Relaxed structures from a DFT study of Au on W's site in W (Im-3m)

They can include metastable forms and reference structures, such as a clean host or a free molecule. Learned potentials proposed many of the starting structures, and made any amorphous part.

A periodic cell (AuW215), relaxed in r2SCAN:
216
Lattice="-9.507 9.507 9.507 9.507 -9.507 9.507 9.507 9.507 -9.507" pbc="T T T"
W 7.892 7.892 -7.892
W 6.331 6.331 -6.331
W 9.507 6.334 -6.334
W 6.334 9.507 -6.334
W 4.753 4.753 -4.753
W 7.923 4.754 -4.754
W 11.091 4.754 -4.754
W 4.754 7.923 -4.754
W 4.754 11.091 -4.754
W 7.922 7.922 -4.748
W 3.176 3.176 -3.176
W 6.338 3.168 -3.168
W 9.507 3.168 -3.168
W 12.676 3.168 -3.168
W 3.168 6.338 -3.168
W 6.339 6.338 -3.169
W 9.507 6.338 -3.168
W 3.168 9.507 -3.168
W 6.338 9.507 -3.168
W 3.168 12.676 -3.168
W 1.615 1.615 -1.615
W 4.759 1.584 -1.584
W 7.923 1.584 -1.584
W 11.091 1.584 -1.584
W 14.255 1.584 -1.584
W 1.584 4.759 -1.584
W 4.753 4.753 -1.584
W 7.922 4.753 -1.585
W 11.092 4.753 -1.585
W 1.584 7.923 -1.584
W 4.753 7.922 -1.585
W 7.923 7.923 -1.584
W 1.584 11.091 -1.584
W 4.753 11.092 -1.585
W 1.584 14.255 -1.584
Au 0 0 0
W 3.135 0 0
W 6.327 0 0
W 9.507 0 0
W 12.687 0 0
W 15.879 0 0
W 0 3.135 0
W 3.173 3.173 0
W 6.339 3.169 0
W 9.507 3.169 0
W 12.675 3.169 0
W 0 6.327 0
W 3.169 6.339 0
W 6.339 6.339 0
W 9.507 6.338 0
W 0 9.507 0
W 3.169 9.507 0
W 6.338 9.507 0
W 0 12.687 0
W 3.169 12.675 0
W 0 15.879 0
W 1.615 -1.615 1.615
W 4.759 -1.584 1.584
W 7.923 -1.584 1.584
W 11.091 -1.584 1.584
W 14.255 -1.584 1.584
W -1.615 1.615 1.615
W 1.615 1.615 1.615
W 4.759 1.584 1.584
W 7.923 1.584 1.584
W 11.091 1.584 1.584
W 14.255 1.584 1.584
W -1.584 4.759 1.584
W 1.584 4.759 1.584
W 4.753 4.753 1.584
W 7.922 4.753 1.585
W 11.092 4.753 1.585
W -1.584 7.923 1.584
W 1.584 7.923 1.584
W 4.753 7.922 1.585
W 7.923 7.923 1.584
W -1.584 11.091 1.584
W 1.584 11.091 1.584
W 4.753 11.092 1.585
W -1.584 14.255 1.584
W 1.584 14.255 1.584
W 0 0 3.135
W 3.176 -3.176 3.176
W 6.338 -3.168 3.168
W 9.507 -3.168 3.168
W 12.676 -3.168 3.168
W 3.173 0 3.173
W 6.339 0 3.169
W 9.507 0 3.169
W 12.675 0 3.169
W -3.176 3.176 3.176
W 0 3.173 3.173
W 3.176 3.176 3.176
W 6.338 3.168 3.168
W 9.507 3.168 3.168
W 12.676 3.168 3.168
W -3.168 6.338 3.168
W 0 6.339 3.169
W 3.168 6.338 3.168
W 6.339 6.338 3.169
W 9.507 6.338 3.168
W -3.168 9.507 3.168
W 0 9.507 3.169
W 3.168 9.507 3.168
W 6.338 9.507 3.168
W -3.168 12.676 3.168
W 0 12.675 3.169
W 3.168 12.676 3.168
W 7.922 7.922 4.748
W 4.753 -4.753 4.753
W 7.923 -4.754 4.754
W 11.091 -4.754 4.754
W 1.584 -1.584 4.759
W 4.753 -1.584 4.753
W 7.922 -1.585 4.753
W 11.092 -1.585 4.753
W -1.584 1.584 4.759
W 1.584 1.584 4.759
W 4.753 1.584 4.753
W 7.922 1.585 4.753
W 11.092 1.585 4.753
W -4.753 4.753 4.753
W -1.584 4.753 4.753
W 1.584 4.753 4.753
W 4.753 4.753 4.753
W 7.923 4.754 4.754
W 11.091 4.754 4.754
W -4.754 7.923 4.754
W -1.585 7.922 4.753
W 1.585 7.922 4.753
W 4.754 7.923 4.754
W -4.754 11.091 4.754
W -1.585 11.092 4.753
W 1.585 11.092 4.753
W 4.754 11.091 4.754
W 6.331 -6.331 6.331
W 9.507 -6.334 6.334
W 3.168 -3.168 6.338
W 6.339 -3.169 6.339
W 9.507 -3.168 6.338
W 0 0 6.327
W 3.169 0 6.339
W 6.339 0 6.339
W 9.507 0 6.338
W -3.168 3.168 6.338
W 0 3.169 6.339
W 3.168 3.168 6.338
W 6.339 3.169 6.338
W 9.507 3.168 6.338
W -6.331 6.331 6.331
W -3.169 6.339 6.339
W 0 6.339 6.339
W 3.169 6.339 6.339
W 6.331 6.331 6.331
W 9.507 6.334 6.334
W -6.334 9.507 6.334
W -3.168 9.507 6.338
W 0 9.507 6.338
W 3.168 9.507 6.338
W 6.334 9.507 6.334
W 7.892 -7.892 7.892
W 4.754 -4.754 7.923
W 7.922 -4.748 7.922
W 1.584 -1.584 7.923
W 4.753 -1.585 7.922
W 7.923 -1.584 7.923
W -1.584 1.584 7.923
W 1.584 1.584 7.923
W 4.753 1.585 7.922
W 7.923 1.584 7.923
W 7.922 4.748 7.922
W -4.754 4.754 7.923
W -1.585 4.753 7.922
W 1.585 4.753 7.922
W 4.754 4.754 7.923
W -7.892 7.892 7.892
W -4.748 7.922 7.922
W -1.584 7.923 7.923
W 1.584 7.923 7.923
W 4.748 7.922 7.922
W 7.892 7.892 7.892
W 6.334 -6.334 9.507
W 3.168 -3.168 9.507
W 6.338 -3.168 9.507
W 0 0 9.507
W 3.169 0 9.507
W 6.338 0 9.507
W -3.168 3.168 9.507
W 0 3.169 9.507
W 3.168 3.168 9.507
W 6.338 3.168 9.507
W -6.334 6.334 9.507
W -3.168 6.338 9.507
W 0 6.338 9.507
W 3.168 6.338 9.507
W 6.334 6.334 9.507
W 4.754 -4.754 11.091
W 1.584 -1.584 11.091
W 4.753 -1.585 11.092
W -1.584 1.584 11.091
W 1.584 1.584 11.091
W 4.753 1.585 11.092
W -4.754 4.754 11.091
W -1.585 4.753 11.092
W 1.585 4.753 11.092
W 4.754 4.754 11.091
W 3.168 -3.168 12.676
W 0 0 12.687
W 3.169 0 12.675
W -3.168 3.168 12.676
W 0 3.169 12.675
W 3.168 3.168 12.676
W 1.584 -1.584 14.255
W -1.584 1.584 14.255
W 1.584 1.584 14.255
W 0 0 15.879
